Relaxed surfaces of EuB2O4 (C2/c)

Miller indices refer to the conventional cell with roughly a = 14.5 Å, b = 8.8 Å, c = 5.1 Å, beta = 100.0°. A slab's termination, or an adsorbate's site, needn't be the most stable one. Unless it was free, the lattice is the bulk crystal's, which may come from another functional.

A (100) slab (16 B, 8 Eu and 32 O atoms, net moment 56 μB), relaxed in r2SCAN:
56
Lattice="5.0778 0 0 0 8.7751 0 0 0 27.8638" pbc="T T F"
O 5.021 1.326 7.821
O 2.482 7.449 7.821
Eu 2.498 1.156 8.399
B 5.028 2.556 8.389
B 2.489 6.219 8.389
Eu 5.037 7.619 8.399
O 1.143 3.161 8.723
O 3.85 3.191 8.714
O 1.311 5.584 8.714
O 3.682 5.615 8.723
B 1.231 4.365 9.551
B 3.77 4.41 9.551
O 3.763 0.083 10.371
O 2.499 4.307 10.37
O 5.038 4.468 10.37
O 1.224 8.692 10.371
B 5.033 0.027 11.187
B 2.494 8.748 11.187
O 0.045 1.224 12.017
O 2.415 1.188 12.026
O 2.584 7.551 12.017
O 4.954 7.587 12.026
B 1.238 1.8 12.369
Eu 3.771 3.216 12.358
Eu 1.232 5.559 12.358
B 3.777 6.975 12.369
O 1.247 3.015 12.989
O 3.786 5.76 12.989
O 3.778 3.015 14.875
O 1.239 5.76 14.875
B 3.787 1.8 15.494
Eu 1.254 3.216 15.506
Eu 3.793 5.559 15.506
B 1.248 6.975 15.494
O 2.61 1.188 15.838
O 4.98 1.224 15.846
O 0.072 7.587 15.838
O 2.441 7.551 15.846
B 5.07 0.027 16.677
B 2.531 8.748 16.677
O 1.262 0.083 17.492
O 2.526 4.307 17.493
O 5.065 4.468 17.493
O 3.801 8.692 17.492
B 1.255 4.41 18.312
B 3.794 4.365 18.312
O 3.882 3.161 19.141
O 1.344 5.615 19.141
O 1.176 3.191 19.15
O 3.714 5.584 19.15
Eu 2.527 1.156 19.465
B 5.075 2.556 19.475
B 2.536 6.219 19.475
Eu 5.066 7.619 19.465
O 0.004 1.326 20.043
O 2.543 7.449 20.043

A (110) slab (16 B, 8 Eu and 32 O atoms, net moment 56 μB), relaxed in r2SCAN:
56
Lattice="5.0778 0 0 1.2958 8.3998 0 0 0 30.0094" pbc="T T F"
Eu 5.087 2.593 7.872
O 2.57 2.869 8.247
B 2.56 1.646 8.849
O 1.357 1.042 9.118
O 3.738 0.993 9.106
O 5.075 4.438 9.29
Eu 2.553 5.179 9.31
O 1.321 7.419 9.353
O 3.811 7.354 9.502
B 5.109 8.044 9.758
B 2.562 8.121 9.774
B 5.082 4.528 10.639
O 5.187 8.262 11.249
O 1.204 4.636 11.3
O 3.898 4.573 11.334
O 2.476 8.354 11.259
B 1.288 8.329 11.931
B 1.288 4.727 12.75
B 3.823 4.694 12.8
O 2.555 5.446 13.137
Eu 3.828 7.702 13.145
O 1.363 3.362 13.343
O 5.093 5.361 13.27
O 1.284 8.304 13.31
O 3.731 3.36 13.41
B 2.538 2.741 13.671
O 2.53 1.535 14.318
Eu 5.087 1.923 14.79
Eu 1.286 6.477 15.22
O 3.844 6.865 15.691
B 3.835 5.659 16.339
O 2.642 5.039 16.599
O 5.089 0.096 16.699
O 1.28 3.039 16.739
O 5.01 5.038 16.666
Eu 2.546 0.698 16.864
O 3.819 2.954 16.872
B 2.551 3.705 17.209
B 5.086 3.673 17.259
B 5.085 0.071 18.079
O 2.475 3.826 18.675
O 5.17 3.764 18.709
O 3.898 0.046 18.75
O 1.187 0.138 18.761
B 1.292 3.872 19.371
B 3.811 0.279 20.235
B 1.265 0.356 20.251
O 2.562 1.046 20.508
O 5.052 0.981 20.656
Eu 3.821 3.221 20.699
O 1.298 3.962 20.72
O 2.635 7.407 20.903
O 5.016 7.357 20.891
B 3.814 6.754 21.161
O 3.804 5.531 21.762
Eu 1.287 5.807 22.137

A (010) slab (24 B, 12 Eu and 48 O atoms, net moment 84 μB), relaxed in r2SCAN:
84
Lattice="5.0778 0 0 2.5915 14.3257 0 0 0 30.6255" pbc="T T F"
Eu 2.538 1.393 7.867
Eu 2.593 12.933 7.867
O 5.054 0.97 8.083
O 5.154 13.355 8.083
B 5.063 1.732 9.222
B 5.145 12.594 9.222
O 1.191 2.105 9.741
O 3.939 12.22 9.741
O 3.881 2.15 9.759
O 6.327 12.175 9.759
B 1.279 2.913 10.984
B 3.807 2.989 11.013
O 2.518 3.728 10.967
O 2.612 10.597 10.967
B 6.401 11.337 11.013
B 3.852 11.412 10.984
O 5.106 3.707 11.125
O 5.102 10.618 11.125
O 1.362 1.96 12.139
Eu 1.287 5.645 12.136
Eu 3.843 8.681 12.136
O 3.769 12.365 12.139
O 3.728 2.044 12.179
O 6.48 12.282 12.179
O 3.844 6.274 12.421
O 6.364 8.052 12.421
B 2.548 1.635 12.733
B 2.582 12.691 12.733
B 3.837 5.536 13.549
B 6.372 8.789 13.549
O 2.551 0.947 13.925
O 2.58 13.378 13.925
Eu 5.086 1.551 14.101
O 2.639 5.109 14.081
O 5.017 5.138 14.138
O 2.492 9.216 14.081
O 5.191 9.188 14.138
Eu 5.122 12.774 14.101
O 1.284 3.466 15.234
O 3.846 10.859 15.234
B 2.552 4.288 15.282
B 5.091 4.288 15.343
B 2.578 10.037 15.282
B 5.117 10.037 15.343
O 3.823 3.466 15.391
O 6.385 10.859 15.391
Eu 2.548 1.551 16.525
O 2.478 5.138 16.488
O 5.178 5.109 16.544
O 2.652 9.188 16.488
O 5.03 9.216 16.544
Eu 2.583 12.774 16.525
O 5.089 0.947 16.7
O 5.119 13.378 16.7
B 1.298 5.536 17.076
B 3.833 8.789 17.076
B 5.087 1.635 17.893
B 5.121 12.691 17.893
O 1.306 6.274 18.204
O 3.825 8.052 18.204
O 1.19 2.044 18.446
O 3.941 12.282 18.446
O 3.901 1.96 18.486
Eu 3.826 5.645 18.489
Eu 6.382 8.681 18.489
O 6.308 12.365 18.486
O 2.567 3.707 19.501
O 2.563 10.618 19.501
B 3.818 2.913 19.641
B 1.268 2.989 19.613
B 3.862 11.337 19.613
B 6.39 11.412 19.641
O 5.057 3.728 19.658
O 5.151 10.597 19.658
O 3.73 2.105 20.884
O 1.342 2.15 20.867
O 3.788 12.175 20.867
O 6.478 12.22 20.884
B 2.524 1.732 21.403
B 2.606 12.594 21.403
O 2.515 0.97 22.543
O 2.615 13.355 22.543
Eu 5.076 1.393 22.758
Eu 5.132 12.933 22.758
